Relaxed structures: F-43m ZnS(110) on Ibam SiSe2(110)

5 cells of ZnS(110) on 3 of SiSe2(110), with [1-1-2] along [1-11]; the film is strained by +1.2% and −3.4% in the plane and +1.4% along its normal. The learned potential PET-MAD placed the film on the substrate, for up to three pairs of terminations. DFT then relaxed up to 6 Å on each side of the interface, with the rest of the substrate held and the rest of the film rigid, and the same atoms of each slab alone.

The interface (50 S, 48 Se, 24 Si and 50 Zn atoms), relaxed in r2SCAN+rVV10:
172
Lattice="2.9254 5.68 0 -14.6269 5.68 0 0 0 51.84" pbc="T T F"
Se -5.868 3.573 6.743
Se -0.018 3.573 6.743
Se -8.794 9.253 6.743
Se -8.796 5.561 8.083
Se -2.945 5.561 8.083
Se -11.721 11.241 8.083
Si -7.332 3.853 8.466
Si -4.407 3.853 8.467
Si -1.481 3.853 8.466
Si 1.444 3.853 8.467
Si -10.257 9.533 8.466
Si -7.332 9.533 8.467
Se -2.946 2.138 8.818
Se -11.722 7.819 8.818
Se -5.872 7.819 8.818
Se -5.869 4.134 10.194
Se -0.018 4.134 10.194
Se -8.794 9.814 10.194
Se 0 0.337 11.863
Se -8.776 6.017 11.863
Se -2.925 6.017 11.863
Se -2.925 2.368 13.128
Se -11.702 8.048 13.128
Se -5.851 8.048 13.128
Si -1.463 0.674 13.584
Si -13.164 6.354 13.584
Si -10.239 6.354 13.584
Si -7.314 6.354 13.584
Si -4.388 6.354 13.584
Si -1.463 6.354 13.584
Se -11.701 4.661 14.04
Se -5.851 4.661 14.04
Se 0 4.661 14.04
Se 0 1.011 15.306
Se -8.776 6.691 15.306
Se -2.925 6.691 15.306
Se -2.925 2.84 16.962
Se -11.701 8.52 16.962
Se -5.851 8.52 16.962
Se -11.701 4.871 18.227
Se -5.851 4.871 18.227
Se 0 4.871 18.227
Si -7.314 3.177 18.683
Si -4.388 3.177 18.683
Si -1.463 3.177 18.683
Si 1.463 3.177 18.683
Si -10.239 8.857 18.683
Si -7.314 8.857 18.683
Se 0 1.484 19.139
Se -8.776 7.164 19.139
Se -2.925 7.164 19.139
Se -8.776 3.514 20.404
Se -2.925 3.514 20.404
Se -11.702 9.194 20.404
Se -5.797 5.377 22.03
Se -11.735 5.181 22.144
Se 0.07 5.291 22.178
Se -8.805 7.219 23.441
Se -2.876 7.396 23.381
Se 0.098 1.524 23.641
Si -10.184 5.445 23.799
Si -7.279 5.55 23.761
Si -4.345 5.692 23.766
Si -1.446 5.681 23.841
Si -13.146 5.412 23.927
Si 1.508 5.536 23.934
Se -8.68 3.768 24.057
Se -2.906 3.983 24.22
Se -11.743 9.424 24.263
Se -5.825 5.894 25.491
Se -11.605 5.72 25.592
Se -0.001 6.127 25.561
S -1.438 3.134 27.525
S -3.135 6.581 27.491
S -9.565 7.731 27.496
S -11.432 11.122 27.548
S -7.946 4.271 27.584
Zn -1.259 5.348 27.912
Zn -9.497 9.957 27.882
Zn -6.082 3.09 28.029
Zn 0.374 1.942 28.076
Zn -7.786 6.473 28.054
Zn -2.514 2.65 29.5
Zn 2.153 4.931 29.536
Zn -4.225 6.065 29.472
Zn -10.661 7.223 29.472
Zn -9.002 3.784 29.558
S -4.56 3.775 29.573
S -11.023 4.929 29.576
S 0.109 6.034 29.604
S -6.291 7.158 29.609
S -12.727 8.311 29.596
Zn 0.691 2.087 31.518
Zn -5.742 3.225 31.511
S -1.36 3.19 31.476
S -7.796 4.326 31.49
Zn -1.076 5.488 31.522
Zn -7.503 6.621 31.525
S -3.113 6.606 31.472
S -9.541 7.743 31.473
Zn -9.26 10.045 31.509
S -11.304 11.151 31.488
Zn -2.518 2.656 33.42
Zn -8.954 3.792 33.42
S -4.56 3.769 33.42
S -10.996 4.905 33.42
Zn 2.163 4.928 33.42
S 0.12 6.041 33.42
Zn -4.273 6.064 33.42
Zn -10.709 7.2 33.42
S -6.316 7.177 33.42
S -12.751 8.313 33.42
Zn 0.7 2.088 35.346
Zn -5.736 3.224 35.346
S -1.342 3.201 35.346
S -7.778 4.337 35.346
Zn -1.055 5.496 35.346
Zn -7.491 6.632 35.346
S -3.098 6.609 35.346
S -9.534 7.745 35.346
Zn -9.246 10.04 35.346
S -11.289 11.153 35.346
Zn -2.518 2.656 37.272
Zn -8.954 3.792 37.272
S -4.56 3.769 37.272
S -10.996 4.905 37.272
Zn 2.163 4.928 37.272
S 0.12 6.041 37.272
Zn -4.273 6.064 37.272
Zn -10.709 7.2 37.272
S -6.316 7.177 37.272
S -12.751 8.313 37.272
Zn 0.7 2.088 39.197
Zn -5.736 3.224 39.197
S -1.342 3.201 39.197
S -7.778 4.337 39.197
Zn -1.055 5.496 39.197
Zn -7.491 6.632 39.197
S -3.098 6.609 39.197
S -9.534 7.745 39.197
Zn -9.246 10.04 39.197
S -11.289 11.153 39.197
Zn -2.53 2.653 41.094
Zn -8.965 3.789 41.094
S -4.577 3.762 41.142
S -11.013 4.898 41.142
Zn 2.151 4.925 41.094
S 0.103 6.034 41.142
Zn -4.285 6.061 41.094
Zn -10.721 7.197 41.094
S -6.332 7.17 41.142
S -12.768 8.306 41.142
S -1.34 3.202 43.019
S -7.776 4.338 43.019
S -3.095 6.61 43.019
S -9.531 7.746 43.019
S -11.286 11.154 43.019
Zn 0.71 2.09 43.126
Zn -5.726 3.226 43.126
Zn -1.046 5.498 43.126
Zn -7.481 6.635 43.126
Zn -9.237 10.043 43.126
Zn -2.861 2.498 44.547
Zn -9.297 3.634 44.547
Zn 1.819 4.77 44.547
Zn -4.617 5.906 44.547
Zn -11.052 7.042 44.547
S -4.656 3.731 45.103
S -11.092 4.867 45.103
S 0.024 6.003 45.103
S -6.412 7.139 45.103
S -12.847 8.275 45.103

The strained slab of F-43m ZnS(110) alone (50 S and 50 Zn atoms), relaxed in r2SCAN+rVV10:
100
Lattice="2.9254 5.68 0 -14.6269 5.68 0 0 0 30.72" pbc="T T F"
S -1.442 3.162 6.564
S -7.877 4.298 6.563
S -3.197 6.57 6.564
S -9.632 7.706 6.564
S -11.388 11.114 6.564
Zn 0.35 1.929 7.121
Zn -6.086 3.065 7.121
Zn -1.405 5.338 7.121
Zn -7.84 6.474 7.12
Zn -9.596 9.881 7.121
Zn -2.513 2.657 8.544
Zn -8.948 3.793 8.544
Zn 2.168 4.929 8.545
Zn -4.268 6.066 8.544
Zn -10.703 7.2 8.544
S -4.563 3.768 8.651
S -10.999 4.903 8.651
S 0.118 6.039 8.652
S -6.319 7.176 8.651
S -12.754 8.312 8.652
S -1.363 3.193 10.529
S -7.798 4.33 10.53
S -3.118 6.602 10.53
S -9.554 7.738 10.53
S -11.309 11.146 10.53
Zn 0.685 2.085 10.575
Zn -5.751 3.221 10.575
Zn -1.071 5.493 10.575
Zn -7.506 6.629 10.575
Zn -9.262 10.037 10.575
Zn -2.518 2.654 12.474
Zn -8.953 3.79 12.474
S -4.56 3.768 12.474
S -10.996 4.904 12.474
Zn 2.163 4.926 12.474
S 0.12 6.04 12.474
Zn -4.273 6.062 12.474
Zn -10.709 7.199 12.474
S -6.315 7.176 12.474
S -12.751 8.312 12.474
Zn 0.7 2.086 14.4
Zn -5.736 3.222 14.4
S -1.342 3.2 14.4
S -7.778 4.336 14.4
Zn -1.055 5.495 14.4
Zn -7.491 6.63 14.4
S -3.098 6.608 14.4
S -9.533 7.744 14.4
Zn -9.246 10.039 14.4
S -11.289 11.152 14.4
Zn -2.518 2.654 16.325
Zn -8.953 3.79 16.325
S -4.56 3.768 16.325
S -10.996 4.904 16.325
Zn 2.163 4.926 16.325
S 0.12 6.04 16.325
Zn -4.273 6.062 16.325
Zn -10.709 7.199 16.325
S -6.315 7.176 16.325
S -12.751 8.312 16.325
Zn 0.7 2.086 18.251
Zn -5.736 3.222 18.251
S -1.342 3.2 18.251
S -7.778 4.336 18.251
Zn -1.055 5.495 18.251
Zn -7.491 6.63 18.251
S -3.098 6.608 18.251
S -9.533 7.744 18.251
Zn -9.246 10.039 18.251
S -11.289 11.152 18.251
Zn -2.529 2.652 20.148
Zn -8.965 3.788 20.148
Zn 2.151 4.924 20.148
Zn -4.285 6.06 20.148
Zn -10.72 7.196 20.148
S -4.577 3.761 20.195
S -11.013 4.897 20.195
S 0.104 6.033 20.195
S -6.332 7.169 20.195
S -12.768 8.305 20.195
S -1.34 3.2 22.072
S -7.776 4.336 22.072
S -3.095 6.608 22.072
S -9.531 7.744 22.072
S -11.286 11.152 22.072
Zn 0.71 2.089 22.179
Zn -5.726 3.225 22.179
Zn -1.045 5.497 22.179
Zn -7.481 6.633 22.179
Zn -9.236 10.041 22.179
Zn -2.861 2.497 23.6
Zn -9.297 3.633 23.6
Zn 1.82 4.769 23.6
Zn -4.616 5.905 23.6
Zn -11.052 7.041 23.6
S -4.656 3.73 24.157
S -11.092 4.866 24.157
S 0.025 6.002 24.157
S -6.411 7.138 24.157
S -12.847 8.274 24.157
